Relaxed crystal structures

Pb2TeS (R-3m), relaxed in HSE06:
{"group": "R-3m", "cell": {"a": 4.411, "c": 21.635}, "sites": [["Pb", "6c", 0, 0, 0.2419], ["Te", "3a", 0, 0, 0], ["S", "3b", 0, 0, 0.5]]}

HfSe2S (P21/m), relaxed in HSE06:
{"group": "P2_1/m", "cell": {"a": 5.285, "b": 3.684, "c": 9.972, "beta": 97.2}, "sites": [["Hf", "2e", 0.2178, 0.25, 0.3633], ["Se", "2e", 0.0423, 0.25, 0.8045], ["Se", "2e", 0.6001, 0.25, 0.8035], ["S", "2e", 0.7394, 0.25, 0.4545]]}
